Relaxed structures: P-4m2 Si3Ge(112) [diamond structure (110)] on F-43m GaP(110)

1 cell of Si3Ge(112) on 2 of GaP(110), with [1-10] along [001]; the film is strained by −0.7% and −0.9% in the plane and +0.5% along its normal. The learned potential PET-MAD placed the film on the substrate, for up to three pairs of terminations. DFT then relaxed up to 6 Å on each side of the interface, with the rest of the substrate held and the rest of the film rigid, and the same atoms of each slab alone.

The interface (Ga20Ge12H4P20Si36), relaxed in r2SCAN+rVV10:
92
Lattice="0 5.4344 0 -7.6854 0 0 0 0 56" pbc="T T F"
P -3.849 1.202 6.995
P -0.006 1.202 6.995
Ga -5.77 2.338 7.595
Ga -1.927 2.338 7.595
Ga -3.843 0.001 9.044
Ga -0.001 0.001 9.044
P -5.766 4.078 9.13
P -1.924 4.078 9.13
P -3.843 1.336 11.021
P -0.001 1.336 11.021
Ga -5.763 2.704 11.059
Ga -1.92 2.704 11.059
Ga -3.843 0 12.957
Ga 0 0 12.957
P -5.764 4.076 12.957
P -1.921 4.076 12.957
P -3.843 1.359 14.879
P 0 1.359 14.879
Ga -5.764 2.717 14.879
Ga -1.921 2.717 14.879
Ga -3.843 0 16.8
Ga 0 0 16.8
P -5.764 4.076 16.8
P -1.921 4.076 16.8
P -3.843 1.359 18.721
P 0 1.359 18.721
Ga -5.764 2.717 18.721
Ga -1.921 2.717 18.721
P -5.766 4.076 20.647
P -1.921 4.075 20.649
Ga -3.843 5.429 20.634
Ga 0 5.434 20.634
P -3.845 1.354 22.543
P 0 1.356 22.547
Ga -5.761 2.711 22.568
Ga -1.926 2.705 22.57
Ga -0.004 0.045 24.496
Ga -3.841 0.084 24.519
P -5.754 4.114 24.479
P -1.935 4.116 24.475
Si -3.833 1.547 26.415
Ge -0.014 1.535 26.401
Si -5.75 2.889 26.398
Si -1.94 2.924 26.414
Ge -5.768 4.301 28.33
Si -1.923 4.3 28.339
Si -3.823 0.235 28.353
Si -0.025 0.238 28.387
Ge -3.846 1.579 30.314
Si -0.004 1.582 30.308
Si -5.787 2.949 30.304
Si -1.906 2.952 30.28
Si -7.658 0.244 32.235
Si -5.771 4.291 32.243
Si -3.871 0.217 32.266
Ge -1.914 4.303 32.258
Si -3.859 1.573 34.191
Ge -0.001 1.585 34.206
Si -1.959 2.934 34.214
Si -5.746 2.962 34.183
Si -3.834 0.244 36.131
Si -1.946 4.291 36.139
Si -0.046 0.217 36.161
Ge -5.774 4.303 36.154
Ge -3.862 1.585 38.102
Si -0.034 1.573 38.087
Si -5.819 2.934 38.109
Si -1.921 2.962 38.079
Si -0.009 0.244 40.026
Si -5.807 4.291 40.035
Ge -1.949 4.303 40.049
Si -3.907 0.217 40.057
Si -3.895 1.573 41.983
Ge -0.037 1.585 41.997
Si -1.995 2.934 42.005
Si -5.782 2.962 41.974
Si -3.855 0.234 43.911
Ge -5.798 4.302 43.941
Si -1.967 4.288 43.925
Si -0.068 0.218 43.952
Ge -3.874 1.571 45.887
Si -0.042 1.576 45.864
Si -5.825 2.932 45.893
Si -1.936 2.951 45.858
Si -3.901 0.187 47.825
Si -0.012 0.242 47.791
Si -5.815 4.297 47.794
Ge -1.939 4.308 47.809
H -3.901 1.084 49.02
H 0.001 1.128 48.995
H -5.846 3.427 49.01
H -1.91 3.382 49.036

The strained slab of P-4m2 Si3Ge(112) [diamond structure (110)] alone (Ge12H4Si36), relaxed in r2SCAN+rVV10:
52
Lattice="0 5.4344 0 -7.6854 0 0 0 0 38.4" pbc="T T F"
Ge -0.041 1.253 7.699
Si -3.834 1.444 7.971
Si -5.842 2.458 8.573
Si -1.868 2.522 8.599
Si -3.832 0.174 9.969
Si -0.035 0.294 10.008
Ge -5.813 4.285 10.045
Si -1.896 4.295 10.081
Ge -3.854 1.525 11.969
Si -0.007 1.567 11.994
Si -5.788 2.926 12.039
Si -1.915 2.925 12.018
Si -7.663 0.242 13.946
Si -3.876 0.215 13.977
Si -5.776 4.288 13.955
Ge -1.919 4.301 13.969
Si -3.864 1.571 15.902
Ge -0.006 1.583 15.917
Si -1.964 2.932 15.925
Si -5.751 2.959 15.894
Si -3.839 0.242 17.842
Si -0.052 0.215 17.873
Ge -5.779 4.301 17.865
Si -1.951 4.288 17.85
Ge -3.867 1.583 19.813
Si -0.039 1.571 19.798
Si -5.825 2.932 19.821
Si -1.926 2.959 19.79
Si -0.014 0.242 21.738
Si -5.812 4.288 21.746
Si -3.912 0.215 21.768
Ge -1.955 4.301 21.761
Si -3.9 1.571 23.694
Ge -0.042 1.583 23.709
Si -2 2.932 23.716
Si -5.787 2.959 23.686
Si -3.861 0.232 25.623
Si -1.972 4.286 25.636
Si -0.073 0.216 25.664
Ge -5.803 4.3 25.652
Ge -3.879 1.569 27.598
Si -0.047 1.574 27.576
Si -5.83 2.93 27.604
Si -1.941 2.949 27.569
Si -3.906 0.185 29.536
Si -0.017 0.24 29.502
Si -5.82 4.295 29.505
Ge -1.944 4.306 29.52
H -3.907 1.082 30.731
H -0.005 1.125 30.706
H -5.851 3.425 30.722
H -1.915 3.38 30.747
